Relaxed structures from a DFT study of an ordered monolayer of the phosphonic acid C10H6F17O3P (R-PO(OH)2 → RPO3H* + H*, R = 1H,1H,2H,2H-perfluorodecyl, H* on a surface anion) on bare monoclinic ZrO2(-111)

They can include metastable forms, forms that only their symmetry keeps from distorting, and reference structures, such as a clean host or a free molecule. Many lattices were held, and may come from another functional. Learned potentials proposed many of the starting structures, and made any amorphous part.

A slab (30 C, 51 F, 18 H, 57 O, 3 P and 24 Zr atoms), relaxed in rev-vdW-DF2 with the first 24 atoms held:
183
Lattice="-11.9703 0 0 -0.6695 -7.4099 0 0 0 42" pbc="T T F"
O -4.637 -4.178 1
O -10.288 -0.473 1
O -1.958 -6.968 1.446
O -7.608 -3.263 1.446
O -8.204 -6.878 1.537
O -1.884 -3.173 1.537
O -4.408 -6.751 1.926
Zr -3.112 -5.063 1.899
O -10.058 -3.046 1.926
Zr -8.762 -1.358 1.899
O -10.84 -5.383 2.142
O -4.52 -1.678 2.142
Zr -8.808 -4.81 2.155
Zr -2.488 -1.106 2.155
Zr -6.333 -7.282 2.431
Zr -12.051 -7.057 2.428
Zr -11.983 -3.577 2.431
Zr -5.731 -3.352 2.428
O -6.763 -5.267 2.948
O -0.444 -1.562 2.948
O -1.232 -5.153 3.149
O -6.882 -1.448 3.149
O -4.047 -4.312 3.498
O -9.697 -0.607 3.498
O -2.571 -0.749 4.136
O -8.879 -4.496 4.152
O -5.955 -7.195 4.537
O -11.594 -3.521 4.52
O -6.069 -3.404 4.743
O -12.394 -7.103 4.762
Zr -7.098 -5.332 5.09
Zr -0.782 -1.639 5.062
O -2.069 -3.242 5.239
O -8.372 -6.961 5.342
Zr -0.947 -5.098 5.333
Zr -6.595 -1.411 5.312
Zr -4.024 -3.837 5.515
O -8.558 -2.007 5.495
Zr -9.685 -0.19 5.508
O -2.901 -5.674 5.585
Zr -4.187 -7.255 5.782
Zr -9.821 -3.567 5.784
O -10.81 -5.566 6.079
O -4.555 -1.824 6.094
O -10.998 -1.764 6.286
O -5.313 -5.4 6.358
O -1.797 -0.744 6.62
O -8.059 -4.405 6.668
O -0.895 -4.67 7.394
O -6.676 -1.193 7.427
O -3.674 -3.691 7.744
O -9.366 -0.258 7.705
O -4.564 -7.406 7.904
O -10.135 -3.632 7.936
Zr -11.19 -5.716 8.141
Zr -4.921 -1.963 8.242
O -12.424 -7.301 8.444
Zr -10.714 -1.723 8.532
O -6.939 -5.991 8.622
Zr -4.903 -5.359 8.564
O -0.722 -2.299 8.574
Zr -1.799 -0.38 8.633
Zr -8.087 -4.203 8.742
O -6.078 -3.605 8.752
O -2.817 -5.838 8.97
Zr -7.578 -0.086 8.986
O -9.422 -5.737 9.134
Zr -1.932 -3.859 9.135
O -8.611 -2.085 9.5
O -3.134 -1.846 9.536
O -5.836 -1.044 9.915
O -12.221 -5.079 9.979
H -0.665 -5.893 10.35
O -3.735 -4.081 10.481
H -8.689 -2.179 10.476
H -3.204 -1.917 10.51
H -5.39 -0.385 10.496
O -11.008 -1.769 10.639
O -5.146 -6.092 10.677
O -1.15 -0.387 10.849
O -8.086 -4.482 10.96
O -8.485 -7.062 11.107
H -10.922 -5.116 11.1
O -1.302 -2.912 11.192
P -0.411 -1.677 11.379
P -4.214 -5.164 11.476
H -2.591 -6.7 11.632
P -8.781 -5.662 11.679
O -10.34 -5.389 11.871
O -3.039 -5.942 12.163
H -5.791 -3.672 12.317
C -4.992 -4.255 12.805
H -3.101 -3.122 12.84
H -12.17 -6.732 13.033
F -4.073 -0.992 13.135
C -11.985 -1.466 13.152
H -10.961 -1.858 13.277
H -7.213 -5.939 13.447
C -8.281 -5.683 13.403
H -5.457 -4.939 13.528
H -8.1 -3.508 13.499
C -3.949 -3.359 13.505
H -1.838 -7.098 13.626
H -0.688 -2.122 13.726
C -0.121 -0.016 13.654
H -8.835 -6.496 13.899
F -5.888 -1.975 13.924
C -8.596 -4.33 14.039
H -9.682 -4.152 14.003
C -4.515 -2.014 13.974
H -3.529 -3.901 14.365
F -12.139 -4.89 14.97
C -12.281 -7.259 15.087
F -10.898 -7.32 15.151
F -4.753 -6.715 15.333
F -8.198 -1.908 15.445
C -4.063 -1.682 15.431
F -2.689 -1.647 15.419
C -8.161 -4.271 15.482
F -2.118 -5.783 15.551
F -6.778 -4.318 15.572
C -0.757 -5.889 15.711
F -0.122 -0.859 15.886
F -5.947 -0.322 15.978
F -10.037 -2.979 16.078
C -4.588 -0.348 16.069
F -8.637 -5.357 16.178
C -8.669 -2.97 16.173
F -4.46 -2.728 16.215
F -0.563 -3.271 17.107
C -12.395 -5.658 17.232
F -11.039 -5.648 17.368
F -4.933 -5.181 17.545
F -8.375 -0.396 17.631
C -4.178 -0.154 17.58
F -2.815 -0.139 17.644
C -8.271 -2.776 17.669
F -6.908 -2.742 17.741
F -2.368 -4.373 17.763
C -1.006 -4.327 17.846
F -0.933 -6.698 17.951
F -6.762 -6.272 18.175
C -5.401 -6.252 18.248
F -10.199 -1.503 18.241
C -8.839 -1.471 18.331
F -4.641 -1.217 18.295
F -8.725 -3.855 18.368
F -0.77 -1.705 19.277
C -0.616 -4.089 19.356
F -11.227 -4.014 19.452
F -9.219 -6.308 19.845
C -4.995 -6.072 19.758
F -3.633 -6.026 19.834
F -5.107 -3.683 19.763
C -8.44 -1.284 19.84
F -2.58 -2.827 19.894
F -7.079 -1.217 19.918
C -1.219 -2.779 19.987
F -1.049 -5.155 20.087
F -6.928 -4.795 20.37
C -5.566 -4.777 20.432
F -10.396 -0.007 20.375
C -9.706 -7.399 20.504
F -5.439 -7.145 20.474
F -8.867 -2.368 20.549
C -0.851 -2.556 21.496
F -1.111 -0.157 21.471
F -11.467 -2.452 21.619
C -5.19 -4.595 21.941
C -9.374 -7.242 22.028
F -9.282 -4.832 22.121
F -3.852 -4.606 22.12
C -1.476 -1.271 22.139
F -8.023 -7.292 22.207
F -1.278 -3.618 22.237
F -2.826 -1.348 22.162
F -5.672 -3.4 22.352
F -11.219 -5.784 22.541
C -9.88 -5.908 22.675
F -5.74 -5.567 22.7
F -9.283 -0.855 22.721
F -1.028 -1.177 23.412
F -9.577 -5.937 23.993

A slab (30 C, 51 F, 18 H, 57 O, 3 P and 24 Zr atoms), relaxed in rev-vdW-DF2 with the first 24 atoms held:
183
Lattice="-11.9703 0 0 -0.6695 -7.4099 0 0 0 42" pbc="T T F"
O -4.637 -4.178 1
O -10.288 -0.473 1
O -1.958 -6.968 1.446
O -7.608 -3.263 1.446
O -8.204 -6.878 1.537
O -1.884 -3.173 1.537
O -4.408 -6.751 1.926
Zr -3.112 -5.063 1.899
O -10.058 -3.046 1.926
Zr -8.762 -1.358 1.899
O -10.84 -5.383 2.142
O -4.52 -1.678 2.142
Zr -8.808 -4.81 2.155
Zr -2.488 -1.106 2.155
Zr -6.333 -7.282 2.431
Zr -12.051 -7.057 2.428
Zr -11.983 -3.577 2.431
Zr -5.731 -3.352 2.428
O -6.763 -5.267 2.948
O -0.444 -1.562 2.948
O -1.232 -5.153 3.149
O -6.882 -1.448 3.149
O -4.047 -4.312 3.498
O -9.697 -0.607 3.498
O -8.878 -4.441 4.139
O -2.558 -0.769 4.151
O -5.936 -7.221 4.524
O -11.604 -3.497 4.531
O -12.393 -7.103 4.743
O -6.069 -3.4 4.76
Zr -7.096 -5.348 5.075
Zr -0.79 -1.627 5.084
O -8.394 -6.945 5.213
Zr -0.949 -5.107 5.313
O -2.062 -3.256 5.309
Zr -6.583 -1.404 5.304
O -2.904 -5.703 5.536
Zr -4.036 -3.885 5.526
Zr -9.677 -0.13 5.498
O -8.54 -1.971 5.6
Zr -4.169 -7.269 5.807
Zr -9.824 -3.561 5.774
O -10.878 -5.525 6.083
O -4.479 -1.856 6.103
O -5.355 -5.454 6.312
O -10.963 -1.714 6.31
O -8.125 -4.482 6.651
O -1.751 -0.737 6.677
O -6.518 -0.926 7.329
O -1.003 -4.799 7.435
O -10.016 -7.39 7.718
O -3.715 -3.932 7.749
O -10.216 -3.713 7.921
O -4.454 -7.294 7.954
Zr -11.243 -5.643 8.222
Zr -4.847 -1.963 8.2
O -6.129 -3.531 8.458
Zr -10.588 -1.662 8.483
O -12.416 -7.275 8.597
Zr -5.057 -5.385 8.584
O -7.016 -5.949 8.691
Zr -8.114 -4.073 8.682
O -0.594 -2.282 8.684
Zr -1.76 -0.471 8.766
O -8.531 -2.096 8.938
Zr -1.93 -3.766 9.036
Zr -7.559 -0.185 8.967
O -3.071 -2.009 9.195
O -2.942 -5.787 9.529
O -9.47 -5.647 9.548
O -5.845 -1.061 9.835
O -12.178 -4.8 9.938
H -2.993 -5.887 10.505
H -9.42 -5.662 10.525
O -10.548 -1.541 10.602
O -5.213 -5.053 10.667
H -11.866 -4.312 10.722
H -5.894 -1.641 10.659
O -7.624 -4.179 10.884
O -1.499 -0.702 10.958
O -8.294 -0.354 11.014
O -1.985 -3.259 11.183
P -6.199 -4.223 11.541
P -9.456 -1.163 11.617
H -8.457 -3.111 11.813
O -5.701 -2.808 11.78
P -2.152 -1.837 11.773
H -4.401 -2.103 11.986
O -3.641 -1.41 12.003
H -11.25 -6.652 12.277
O -8.97 -2.443 12.385
C -10.22 -0.116 12.849
H -6.267 -6.175 12.917
C -6.401 -5.099 13.127
H -11.114 -0.619 13.236
H -7.446 -4.951 13.44
H -0.393 -2.128 13.421
C -1.473 -1.914 13.457
H -8.925 -6.958 13.658
H -1.973 -7.171 13.826
F -10.101 -4.748 13.768
H -1.955 -2.79 13.924
C -9.962 -7.115 13.997
H -4.399 -4.742 13.973
H -2.893 -0.464 14.205
C -5.458 -4.694 14.276
C -1.808 -0.644 14.252
F -4.751 -2.4 14.357
F -6.941 -2.803 14.462
F -11.835 -5.8 14.65
C -10.457 -5.81 14.592
C -5.703 -3.285 14.833
H -9.274 -0.486 14.773
H -5.589 -5.418 15.095
C -1.419 -0.743 15.717
F -2.241 -5.776 15.875
F -8.535 -5.506 15.928
F -12.015 -0.843 15.852
C -9.907 -5.535 16.022
F -9.817 -3.165 16.018
F -5.712 -0.781 16.204
F -1.953 -1.875 16.293
C -5.627 -3.179 16.388
F -3.98 -6.988 16.513
C -2.609 -6.92 16.538
F -11.748 -4.108 16.567
C -10.393 -4.202 16.698
F -10.255 -6.602 16.799
F -4.321 -3.36 16.75
F -6.362 -4.189 16.942
F -7.532 -1.842 16.882
C -6.17 -1.819 16.969
C -2.14 -6.8 18.031
F -0.777 -6.743 18.049
F -2.192 -4.425 18.148
C -10.045 -4.079 18.227
F -10.077 -1.686 18.219
F -6.647 -6.594 18.349
F -8.689 -4.151 18.361
C -5.77 -1.553 18.465
F -4.414 -1.435 18.535
F -4.051 -5.522 18.688
F -1.874 -0.509 18.697
C -2.688 -5.526 18.78
F -11.929 -2.75 18.817
F -10.607 -5.131 18.887
C -10.568 -2.758 18.903
F -7.764 -0.329 18.989
C -6.407 -0.253 19.084
F -6.161 -2.633 19.202
C -2.307 -5.427 20.305
F -0.948 -5.444 20.418
F -2.363 -3.031 20.355
C -10.172 -2.608 20.419
F -6.741 -5.029 20.498
F -8.81 -2.592 20.515
F -10.222 -0.22 20.459
C -6.039 -0.006 20.593
F -5.35 -7.391 20.718
F -4.209 -4.117 20.932
F -2.816 -6.51 20.957
F -8.632 -6.054 21.042
C -2.846 -4.126 21.01
F -0.117 -1.29 21.011
F -10.646 -3.685 21.11
C -10.725 -1.31 21.103
C -7.274 -6.078 21.184
F -6.527 -1.042 21.338
C -2.45 -3.989 22.52
F -1.094 -3.897 22.618
F -2.696 -1.59 22.618
C -10.376 -1.158 22.622
C -6.972 -5.841 22.702
F -9.043 -1.202 22.829
F -5.645 -5.875 22.949
F -11.51 -7.367 23.039
F -7.444 -4.617 23.037
F -2.868 -5.089 23.21
C -3.055 -2.735 23.241
F -4.403 -2.802 23.292
F -10.965 -2.126 23.355
F -7.584 -6.765 23.472
F -2.576 -2.706 24.506

A slab (30 C, 51 F, 18 H, 57 O, 3 P and 24 Zr atoms), relaxed in rev-vdW-DF2 with the first 24 atoms held:
183
Lattice="-4.9808 11.1149 0 -6.3199 -3.705 0 0 0 42" pbc="T T F"
O -3.968 3.232 1
O -9.618 6.937 1
O -1.288 0.442 1.446
O -6.939 4.147 1.446
O -7.534 0.532 1.537
O -6.865 7.942 1.537
O -3.738 0.659 1.926
Zr -2.443 2.347 1.899
O -9.388 4.364 1.926
Zr -8.093 6.052 1.899
O -4.52 -1.678 2.142
O -3.85 5.732 2.142
Zr -2.488 -1.106 2.155
Zr -8.139 2.599 2.155
Zr -5.731 -3.352 2.428
Zr -5.663 0.128 2.431
Zr -5.062 4.058 2.428
Zr -4.994 7.538 2.431
O -6.094 2.143 2.948
O -5.424 9.553 2.948
O -6.882 -1.448 3.149
O -6.212 5.962 3.149
O -3.377 3.098 3.498
O -9.028 6.803 3.498
O -2.566 -0.76 4.145
O -8.202 2.957 4.15
O -5.278 0.202 4.533
O -4.604 7.615 4.526
O -6.075 -3.405 4.755
O -5.4 4.013 4.753
Zr -6.429 2.07 5.083
Zr -5.774 9.486 5.088
O -7.717 0.462 5.247
Zr -6.59 -1.405 5.322
Zr -5.916 6.013 5.298
O -7.048 7.867 5.284
Zr -3.356 3.56 5.5
Zr -9.017 7.239 5.513
O -2.236 1.737 5.566
O -7.87 5.41 5.558
Zr -3.508 0.148 5.791
Zr -9.141 3.847 5.799
O -4.509 -1.862 6.091
O -3.847 5.595 6.074
O -4.659 1.991 6.325
O -10.318 5.656 6.325
O -1.782 -0.694 6.652
O -7.433 2.91 6.692
O -6.569 -0.993 7.378
O -5.935 6.345 7.381
O -3.034 3.68 7.723
O -8.704 7.22 7.704
O -3.941 0.028 7.913
O -9.416 3.765 7.987
Zr -4.849 -1.99 8.215
Zr -4.206 5.453 8.182
Zr -4.302 2.012 8.526
O -5.452 3.841 8.498
O -5.646 8.859 8.478
O -6.096 -3.57 8.643
Zr -10.039 5.744 8.556
Zr -1.859 -0.397 8.729
O -6.328 1.446 8.798
Zr -7.368 3.247 8.764
Zr -7.598 -0.217 9.017
O -2.259 1.596 9.004
Zr -6.889 7.369 8.957
O -8.08 9.114 9.258
O -2.494 5.393 9.524
O -8.002 5.484 9.507
O -5.189 6.235 9.818
O -5.85 -1.099 9.916
H -7.887 5.339 10.477
H -2.639 5.598 10.503
O -4.25 2.264 10.647
H -6.016 -1.642 10.709
H -4.928 6.442 10.735
O -4.213 9.149 10.743
O -1.353 -0.6 10.882
O -7.162 3.386 10.926
O -6.504 7.954 11.004
O -1.934 3.329 11.08
P -5.674 9.206 11.355
P -3.259 2.821 11.673
H -9.413 5.168 11.751
O -2.913 6.229 12.061
P -8.046 3.479 12.185
O -8.562 4.986 12.302
H -2.423 0.713 12.422
H -3.529 4.894 12.44
O -3.967 3.97 12.489
C -2.868 1.589 12.92
H -7.462 8.048 13.105
C -5.535 9.074 13.155
H -6.028 2.929 13.264
H -4.836 8.238 13.336
H -3.82 1.285 13.379
H -7.199 -1.448 13.524
H -5.093 9.977 13.6
C -6.981 3.32 13.652
C -6.916 8.747 13.756
H -2.538 -1.456 13.863
C -1.905 2.239 13.929
H -6.773 4.357 13.963
H -2.203 3.282 14.118
H -7.459 1.405 14.611
C -7.373 2.47 14.872
F -3.437 6.023 14.965
F -6.274 6.799 14.959
F -8.953 7.078 15.099
C -6.798 8.075 15.11
F -1.377 0.273 15.17
C -1.795 1.583 15.287
F -4.009 0.738 15.509
H -6.543 2.549 15.595
C -8.654 2.863 15.599
F -8.829 4.228 15.594
F -3.803 -1.941 15.804
C -8.18 7.942 15.833
F -5.935 8.761 15.931
F -7.152 -1.456 16.018
F -3.647 2.862 16.017
C -3.122 1.6 16.111
F -8.148 1.1 17.113
C -8.651 2.378 17.095
F -4.517 5.146 17.229
C -8.133 7.465 17.326
F -10.198 6.276 17.352
F -7.467 6.272 17.377
C -3.001 1.212 17.625
F -5.077 0.039 17.735
F -2.322 0.031 17.709
F -4.28 7.309 17.683
F -7.785 3.184 17.782
C -3.718 6.076 17.831
F -5.275 -2.678 17.853
C -9.544 7.279 18.001
F -7.437 8.394 18.042
F -5.087 2.22 18.154
C -4.394 1.054 18.336
F -2.288 2.181 18.262
C -3.651 5.744 19.372
F -2.987 4.561 19.533
F -5.789 4.654 19.452
C -9.487 6.94 19.535
F -5.296 9.554 19.556
F -8.806 5.765 19.684
F -6.468 -0.307 19.908
C -4.319 0.749 19.873
F -5.701 6.823 19.927
F -3.652 -0.431 20.038
F -9.269 3.026 19.997
F -6.57 -3.123 20.137
C -5.06 5.626 20.072
C -10.894 6.795 20.222
F -8.812 7.932 20.183
F -3.617 1.742 20.487
F -6.359 1.842 20.452
C -5.729 0.635 20.561
C -5.006 5.267 21.604
F -4.42 4.042 21.739
F -7.16 4.229 21.725
C -10.836 6.389 21.736
F -10.28 5.149 21.841
F -6.758 9.212 21.815
C -5.685 0.245 22.078
F -5.151 -1.005 22.2
F -1.6 3.066 22.174
F -7.047 6.404 22.161
C -6.408 5.207 22.306
F -4.246 6.191 22.259
F -10.064 7.278 22.425
F -1.483 0.157 22.528
C -5.907 10.042 22.454
C -7.081 0.223 22.786
F -4.899 1.132 22.755
F -7.645 1.452 22.796
F -5.715 9.581 23.712
C -6.36 4.907 23.842
F -6.903 -0.178 24.065
F -5.72 3.745 24.099
F -7.633 4.808 24.29
F -5.745 5.904 24.513

A slab (10 C, 17 F, 6 H, 27 O, 1 P and 12 Zr atoms), relaxed in rev-vdW-DF2 with the first 12 atoms held:
73
Lattice="6.3199 3.705 0 -5.6504 3.705 0 0 0 42" pbc="T T F"
O -3.968 3.232 1
O 5.032 4.147 1.446
O -1.214 4.237 1.537
Zr -2.443 2.347 1.899
O 2.582 4.364 1.927
O 1.8 2.027 2.142
Zr 3.832 2.599 2.155
Zr 0.589 0.353 2.428
Zr 0.657 3.833 2.431
O 0.226 5.848 2.948
O -0.562 2.257 3.149
O -3.377 3.098 3.498
O 3.754 2.944 4.138
O 1.041 3.891 4.528
O 0.258 0.318 4.752
Zr -0.111 5.78 5.075
Zr -0.266 2.303 5.333
O -1.389 4.165 5.29
O -2.226 1.725 5.542
Zr -3.357 3.545 5.511
Zr 2.816 3.862 5.771
O 1.819 1.864 6.124
O 1.656 5.681 6.292
O 4.545 3 6.623
O -0.288 2.654 7.423
O -3.014 3.503 7.747
O 2.512 3.812 7.935
Zr 1.484 1.703 8.227
O 0.207 0.139 8.509
O -0.013 5.162 8.475
Zr 1.953 5.751 8.551
Zr 4.49 3.262 8.684
Zr -1.198 3.647 9.025
O -2.407 5.405 9.287
O -2.322 1.695 9.534
O 0.482 2.538 9.874
H 4.014 5.164 10.488
O 1.534 5.555 10.635
H 0.786 2.911 10.722
O 5.026 3.201 10.756
O -0.696 4.374 11.148
P 0.12 5.667 11.316
H 0.64 0.507 12.236
H -3.833 3.14 13.026
C 0.443 6.069 13.043
C -4.862 3.525 13.086
F 1.737 2.533 13.396
H -0.524 6.362 13.483
H 0.81 5.189 13.588
C 0.643 0.644 14.346
F -0.574 1.306 14.343
C 1.769 1.717 14.507
F -2.68 4.764 14.512
F 2.827 4.521 14.92
F -4.993 3.54 15.462
F 0.514 3.345 15.705
C 1.676 2.626 15.784
F 4.044 2.969 15.942
C 2.861 3.646 15.973
F -2.389 2.669 16.435
F 1.628 1.819 16.881
C 2.797 4.458 17.322
F 1.594 5.098 17.386
F -1.182 1.154 17.525
C -2.377 1.815 17.499
F -1.266 4.581 17.975
F 2.888 3.575 18.358
C -2.487 2.676 18.805
F -3.654 3.383 18.784
C -1.327 3.709 19.006
F -0.135 3.085 19.124
F -2.486 1.853 19.894
F -1.566 4.402 20.142

A slab (10 C, 17 F, 6 H, 27 O, 1 P and 12 Zr atoms), relaxed in rev-vdW-DF2 with the first 12 atoms held:
73
Lattice="6.3199 3.705 0 -5.6504 3.705 0 0 0 42" pbc="T T F"
O -3.968 3.232 1
O 5.032 4.147 1.446
O -1.214 4.237 1.537
Zr -2.443 2.347 1.899
O 2.582 4.364 1.927
O 1.8 2.027 2.142
Zr 3.832 2.599 2.155
Zr 0.589 0.353 2.428
Zr 0.657 3.833 2.431
O 0.226 5.848 2.948
O -0.562 2.257 3.149
O -3.377 3.098 3.498
O 3.755 2.946 4.139
O 1.042 3.892 4.528
O 0.259 0.317 4.751
Zr -0.111 5.78 5.076
Zr -0.264 2.303 5.331
O -1.388 4.166 5.287
O -2.224 1.725 5.543
Zr -3.356 3.545 5.509
Zr 2.818 3.861 5.772
O 1.821 1.864 6.121
O 1.658 5.68 6.291
O 4.544 2.998 6.628
O -0.283 2.657 7.421
O -3.011 3.506 7.744
O 2.514 3.809 7.938
Zr 1.489 1.702 8.225
O 0.205 0.142 8.506
O -0.008 5.163 8.478
Zr 1.957 5.756 8.545
Zr 4.492 3.26 8.691
Zr -1.19 3.646 9.024
O -2.403 5.401 9.292
O -2.317 1.693 9.53
O 0.486 2.53 9.871
H 4.001 5.177 10.488
O 1.546 5.59 10.623
H 0.778 2.909 10.719
O 5.017 3.195 10.782
O -0.661 4.365 11.14
P 0.136 5.669 11.319
H -4.768 4.081 12.309
C 0.523 5.993 13.051
C -5.344 3.754 13.192
H -0.568 0.71 13.275
H 1.325 5.293 13.334
F 2.443 2.167 13.682
H -0.352 5.779 13.681
F -3.257 3.279 14.217
C -4.448 3.962 14.392
F 0.417 2.509 14.525
C 1.557 1.757 14.653
F -5.029 3.47 15.546
F 2.223 4.364 15.459
F 4.158 3.294 15.653
C 2.168 2.049 16.063
C 2.904 3.427 16.181
F -2.585 4.775 16.369
F -2.078 2.083 16.758
F 1.153 2.026 16.976
C 3.019 3.936 17.662
C 4.155 5 17.871
F 5.333 4.332 18.034
F 1.821 4.482 18.013
F 3.276 2.873 18.479
F -0.834 3.908 18.48
F -3.445 3.06 18.849
C -2.403 2.219 19.111
C -1.19 3.115 19.514
F -0.127 2.373 19.891
F 3.602 5.137 20.183
F -1.56 3.896 20.554

A slab (10 C, 17 F, 6 H, 27 O, 1 P and 12 Zr atoms), relaxed in rev-vdW-DF2 with the first 12 atoms held:
73
Lattice="6.3199 3.705 0 -5.6504 3.705 0 0 0 42" pbc="T T F"
O -3.968 3.232 1
O 5.032 4.147 1.446
O -1.214 4.237 1.537
Zr -2.443 2.347 1.899
O 2.582 4.364 1.927
O 1.8 2.027 2.142
Zr 3.832 2.599 2.155
Zr 0.589 0.353 2.428
Zr 0.657 3.833 2.431
O 0.226 5.848 2.948
O -0.562 2.257 3.149
O -3.377 3.098 3.498
O 3.759 2.938 4.152
O 1.044 3.916 4.53
O 0.24 0.287 4.755
Zr -0.12 5.772 5.081
Zr -0.276 2.296 5.301
O -1.399 4.158 5.266
O -2.24 1.717 5.546
Zr -3.359 3.552 5.51
Zr 2.826 3.823 5.813
O 1.782 1.865 6.052
O 1.656 5.662 6.345
O 4.545 2.948 6.682
O -0.258 2.657 7.374
O -3.083 3.735 7.719
O 2.401 3.619 7.956
Zr 1.408 1.75 8.212
Zr 1.954 5.712 8.485
O 0.2 0.124 8.743
O -2.263 1.604 8.657
O -0.06 5.126 8.748
Zr 4.514 3.29 8.77
Zr -1.307 3.438 9.03
O -2.482 5.322 9.629
O 0.526 2.696 9.934
H 1.014 3.441 10.359
H 3.02 1.785 10.582
O 2.08 5.225 10.57
O -2.088 2.825 10.944
O 4.217 3.878 10.869
P 3.492 5.197 11.251
F -0.034 1.544 12.863
C 3.189 5.14 13.035
H 2.246 4.581 13.162
H -3.319 2.463 13.38
H 4.509 3.46 13.469
C 4.261 4.449 13.885
C -0.762 1.521 14.033
F 2.305 1.37 14.285
F -1.011 2.836 14.378
F 1.025 6.991 14.817
H 3.859 4.299 14.899
C 0.137 0.897 15.149
C 1.537 1.556 15.403
F 1.375 2.9 15.598
F -1.19 5.34 15.827
F -0.582 0.932 16.316
F -3.122 3.338 16.411
C -3.34 4.667 16.643
C -1.962 5.36 16.952
F 3.438 2.955 17.292
F 1.006 5.404 17.386
F 1.531 1.096 17.753
F -0.844 3.406 17.753
C -1.149 4.684 18.119
C 0.191 5.411 18.482
F -0.069 6.701 18.839
F -1.929 4.651 19.24
F 1.29 3.475 19.416
C 0.999 4.771 19.661
F 2.159 5.456 19.792
F 0.312 4.856 20.819
